Relaxed surfaces of Pb3Tb14Se24 (C2)

Miller indices refer to the conventional cell with roughly a = 12.5 Å, b = 8.8 Å, c = 19.8 Å, beta = 108.4°. A slab's termination, or an adsorbate's site, needn't be the most stable one. Unless it was free, the lattice is the bulk crystal's, which may come from another functional.

A (001) slab (3 Pb, 24 Se and 14 Tb atoms), relaxed in r2SCAN+rVV10:
41
Lattice="7.4503 0 0 -2.4988 7.0187 0 0 0 32.4043" pbc="T T F"
Se 4.178 3.006 7.277
Tb 5.09 5.534 7.764
Se 1.285 1.011 8.06
Se 0.188 4.435 8.071
Se 2.757 6.47 8.946
Tb 6.178 2.156 9.06
Tb 2.407 3.412 9.428
Tb 0.104 6.525 10.194
Se 5.258 4.815 10.496
Se 4.124 1.686 11.217
Se 0.51 1.639 11.297
Se 1.593 4.723 11.918
Tb 3.714 6.572 12.167
Pb -1.124 3.606 12.97
Tb 2.448 2.261 13.493
Se -0.846 6.568 13.726
Se 5.11 1.004 14.475
Se 3.798 4.556 14.536
Se 0.364 3.121 15.429
Tb 1.203 5.823 15.687
Pb 0.039 0.055 16.202
Tb 5.082 3.086 16.717
Se 2.818 1.389 16.975
Se 3.019 5.106 17.868
Se -0.768 5.151 17.929
Se 6.472 1.406 18.679
Tb 1.309 3.064 18.911
Pb 3.774 0.15 19.434
Tb 4.945 5.703 20.237
Se 3.915 3.084 20.487
Se 1.374 1.03 21.107
Se 0.205 4.451 21.188
Se 2.773 6.569 21.909
Tb 6.113 2.286 22.21
Tb 2.407 3.412 22.976
Tb -0.041 6.543 23.344
Se 5.171 4.767 23.458
Se 0.521 1.55 24.344
Se 4.115 1.664 24.333
Tb 3.506 6.652 24.641
Se 1.431 4.944 25.127

A (20-1) slab (6 Pb, 48 Se and 28 Tb atoms), relaxed in r2SCAN+rVV10 with the first 26 atoms held:
82
Lattice="8.5895 0 0 -4.2947 18.3082 0 0 0 27.5422" pbc="T T F"
Se 6.961 0.597 12.243
Se 0.499 3.775 12.211
Se 2.567 6.747 12.247
Se 4.845 9.799 12.236
Se -1.69 12.753 12.226
Se 0.508 15.81 12.281
Tb 5.319 6.935 12.978
Tb 1.083 0.714 13.053
Se -0.523 7.632 13.113
Tb 1.072 12.779 13.061
Se 3.785 13.645 13.111
Se 3.776 1.617 13.19
Pb 6.456 3.094 13.778
Pb -2.133 15.222 13.764
Se 3.785 4.671 14.431
Se -0.523 10.685 14.429
Se 3.776 16.699 14.352
Tb 1.072 5.537 14.481
Tb 1.083 17.602 14.489
Tb 5.319 11.382 14.565
Se 0.508 2.506 15.261
Se 6.9 5.564 15.317
Se 4.845 8.517 15.306
Se 2.567 11.569 15.295
Se 0.499 14.541 15.331
Se -1.629 17.719 15.299
Pb 2.088 3.291 7.604
Se -0.615 16.47 8.009
Se -0.542 4.496 8.239
Se 3.745 10.569 8.293
Tb 5.466 5.264 8.714
Tb -3.165 17.201 8.677
Se 4.796 2.565 8.77
Tb 1.153 11.245 8.849
Se 2.776 17.855 8.948
Se 2.713 5.597 9.068
Se 0.553 8.506 9.115
Se -1.548 11.724 9.057
Se 4.818 14.579 9.132
Se 1.594 1.585 9.775
Tb 7.413 2.261 9.978
Se 5.998 7.663 9.957
Se 1.744 13.678 10.039
Tb -1.002 14.451 10.001
Tb 3.232 8.533 10.132
Pb 0.14 18.174 10.184
Tb 4.394 12.193 10.541
Tb 0.048 6.218 10.626
Se 5.969 4.616 11.343
Tb -1.047 9.866 11.33
Tb 3.19 15.937 11.335
Tb 3.209 3.843 11.43
Se -2.652 16.851 11.362
Se 1.733 10.564 11.534
Se 1.733 7.752 16.009
Tb 3.209 14.473 16.112
Se 5.938 1.465 16.18
Tb 3.19 2.379 16.208
Tb -1.047 8.45 16.212
Se -2.62 13.7 16.199
Tb 0.048 12.098 16.916
Tb 4.394 6.123 17.001
Pb 0.14 0.142 17.358
Tb 3.232 9.784 17.41
Tb 7.588 3.865 17.541
Se 1.744 4.638 17.504
Se 5.998 10.653 17.585
Tb -1.177 16.056 17.564
Se 1.594 16.732 17.767
Se 4.818 3.738 18.41
Se 0.553 9.81 18.427
Se 7.041 6.592 18.485
Se 2.713 12.719 18.474
Se 2.776 0.461 18.594
Tb 1.153 7.072 18.693
Tb 5.466 13.052 18.828
Se 4.796 15.752 18.772
Tb 5.424 1.115 18.865
Se 3.745 7.747 19.25
Se -0.542 13.82 19.303
Se 7.975 1.847 19.533
Pb 2.088 15.025 19.938

A (001) slab (3 Pb, 24 Se and 14 Tb atoms), relaxed in r2SCAN+rVV10:
41
Lattice="7.5632 0 0 -2.5469 7.1215 0 0 0 32.6504" pbc="T T F"
Se 4.208 3.09 7.583
Tb 5.135 5.618 8.092
Se 1.26 1.012 8.346
Se 0.145 4.514 8.373
Tb 6.236 2.202 9.325
Se 2.785 6.578 9.272
Tb 2.366 3.435 9.689
Tb 0.071 6.633 10.512
Se 5.336 4.901 10.784
Se 4.131 1.747 11.442
Se 0.477 1.694 11.559
Se 1.599 4.792 12.18
Tb 3.725 6.672 12.318
Pb -1.137 3.654 13.199
Tb 2.494 2.287 13.773
Se -0.837 6.671 13.864
Se 5.236 1.026 14.638
Se 3.888 4.628 14.687
Se 0.383 3.187 15.659
Tb 1.238 5.913 15.756
Pb 0.029 0.041 16.325
Tb 5.151 3.157 16.895
Se 2.872 1.434 16.992
Se 3.048 5.219 17.964
Se -0.797 5.275 18.012
Se 6.564 1.459 18.786
Tb 1.314 3.118 18.878
Pb 3.823 0.16 19.452
Tb 5.028 5.754 20.332
Se 3.973 3.12 20.47
Se 1.435 1.019 21.091
Se 0.254 4.478 21.208
Se 2.818 6.674 21.867
Tb 6.221 2.301 22.139
Tb 2.437 3.385 22.962
Tb -0.027 6.614 23.325
Se 5.256 4.837 23.378
Se 0.528 1.527 24.304
Se 4.201 1.657 24.278
Tb 3.561 6.727 24.558
Se 1.492 5.003 25.067

A (20-1) slab (6 Pb, 48 Se and 28 Tb atoms), relaxed in r2SCAN+rVV10 with the first 26 atoms held:
82
Lattice="8.7108 0 0 -4.3554 18.6243 0 0 0 27.7269" pbc="T T F"
Se 7.081 0.642 12.312
Se 0.519 3.892 12.269
Se 2.624 6.871 12.306
Se 4.941 9.994 12.301
Se -1.684 12.988 12.294
Se 0.535 16.118 12.361
Tb 1.105 0.702 13.138
Tb 5.393 7.056 13.055
Se -0.553 7.76 13.156
Tb 1.089 12.974 13.16
Se 3.817 13.871 13.163
Se 3.805 1.655 13.254
Pb 6.564 3.155 13.873
Pb -2.146 15.481 13.854
Se 3.805 16.98 14.472
Se 3.817 4.765 14.564
Tb 1.089 5.661 14.566
Se -0.553 10.875 14.57
Tb 1.105 17.934 14.589
Tb 5.393 11.579 14.671
Se 0.535 2.518 15.366
Se 7.027 5.647 15.433
Se 4.941 8.642 15.426
Se 2.624 11.765 15.421
Se -1.629 17.993 15.415
Se 0.519 14.744 15.458
Pb 2.108 3.339 7.765
Se -0.659 16.755 8.146
Se -0.571 4.567 8.37
Se 3.784 10.782 8.434
Tb -3.216 17.487 8.825
Tb 5.542 5.336 8.862
Se 4.838 2.63 8.977
Tb 1.187 11.44 9.014
Se -1.53 11.931 9.147
Se 2.828 18.154 9.065
Se 2.762 5.666 9.165
Se 0.585 8.666 9.235
Se 4.909 14.837 9.267
Se 1.582 1.581 9.897
Se 6.06 7.784 10.038
Tb 7.522 2.297 10.069
Tb -0.988 14.685 10.087
Tb 3.285 8.714 10.248
Se 1.771 13.896 10.16
Pb 0.166 18.464 10.291
Tb 4.511 12.425 10.628
Tb 0.075 6.338 10.698
Tb -1.061 10.015 11.412
Se 6.042 4.721 11.484
Tb 3.236 16.194 11.455
Se -2.71 17.133 11.495
Tb 3.263 3.924 11.553
Se 1.727 10.72 11.683
Se 1.727 7.915 16.044
Se 6.001 1.503 16.231
Se -2.669 13.915 16.243
Tb 3.263 14.711 16.173
Tb 3.236 2.441 16.272
Tb -1.061 8.621 16.315
Tb 0.075 12.297 17.029
Tb 4.511 6.21 17.099
Pb 0.166 0.172 17.435
Tb 3.285 9.921 17.479
Tb 7.723 3.95 17.64
Se 1.771 4.74 17.567
Se 6.06 10.851 17.689
Tb -1.189 16.338 17.658
Se 1.582 17.055 17.83
Se 4.909 3.798 18.46
Se 0.585 9.97 18.492
Se -1.53 6.704 18.58
Se 2.762 12.97 18.562
Se 2.828 0.481 18.662
Tb 1.187 7.195 18.713
Se 4.838 16.005 18.75
Tb 5.495 1.148 18.902
Tb 5.542 13.3 18.864
Se 3.784 7.853 19.293
Se -0.571 14.069 19.357
Se 8.052 1.881 19.58
Pb 2.108 15.296 19.961

A (001) slab (6 Pb, 48 Se and 28 Tb atoms), relaxed in r2SCAN+rVV10 with the first 46 atoms held:
82
Lattice="7.5632 0 0 -2.5469 7.1215 0 0 0 51.2747" pbc="T T F"
Tb 1.209 5.827 15.629
Se 0.31 3.116 15.688
Pb 5.005 7.106 16.325
Se 2.83 1.341 16.963
Tb 5.079 3.101 17.022
Se 2.966 5.224 17.886
Se -0.834 5.241 17.975
Tb 1.277 3.08 18.749
Se 6.574 1.352 18.836
Pb 3.809 0.019 19.474
Se 4.033 3.122 20.212
Tb 5.013 5.81 20.295
Se 1.471 1.033 21.073
Se 0.246 4.496 21.084
Tb 6.24 2.264 21.98
Se 2.805 6.62 21.966
Tb 2.509 3.556 22.623
Se 5.277 4.82 23.191
Tb -0.079 6.652 23.377
Se 4.143 1.732 24.08
Se 0.478 1.796 24.136
Tb 3.879 6.656 24.92
Se 1.6 4.917 24.96
Se -0.955 6.716 26.314
Tb 2.462 2.327 26.355
Se 4.047 4.609 27.139
Se 5.3 0.917 27.194
Tb 1.244 5.72 27.898
Se 0.263 3.025 28.084
Tb -2.543 7.114 28.652
Se 2.789 1.303 29.309
Tb 5.095 3.071 29.294
Se -0.895 5.299 30.191
Se 2.994 5.287 30.202
Tb 1.283 3.11 30.98
Se 6.645 1.281 31.063
Pb 3.799 0.026 31.8
Se 4.124 3.078 32.438
Tb 4.987 5.794 32.525
Se 0.17 4.534 33.3
Se 1.421 0.985 33.389
Tb 6.274 2.26 34.253
Se 2.828 6.67 34.312
Pb 2.507 3.539 34.949
Se 5.347 4.896 35.587
Tb 0.033 6.655 35.646
Se 4.166 3.06 7.624
Tb 5.105 5.587 8.122
Se 1.227 0.981 8.384
Se 0.116 4.488 8.42
Se 2.754 6.539 9.329
Tb 6.204 2.171 9.354
Tb 2.341 3.422 9.748
Tb 0.023 6.604 10.563
Se 5.297 4.847 10.809
Se 4.089 1.717 11.476
Se 0.451 1.677 11.579
Se 1.561 4.779 12.277
Tb 3.713 6.636 12.336
Pb -1.217 3.571 13.225
Tb 2.458 2.225 13.827
Se -0.931 6.621 13.841
Se 5.2 0.975 14.638
Se 3.877 4.54 14.731
Se 0.47 1.612 36.543
Se 4.231 1.658 36.637
Se 1.502 4.908 37.434
Tb 3.785 6.618 37.447
Pb -1.274 3.611 38.05
Tb 2.499 2.163 38.939
Se -1.072 6.634 38.998
Se 3.944 4.544 39.696
Se 5.304 0.861 39.799
Se 0.281 3.053 40.465
Tb 1.165 5.8 40.712
Tb 4.951 6.911 41.527
Se 2.731 1.228 41.946
Tb 5.02 3.005 41.92
Se 3.028 5.04 42.891
Se -0.859 5.175 42.854
Tb 1.042 3.121 43.152
Se 6.542 1.386 43.65
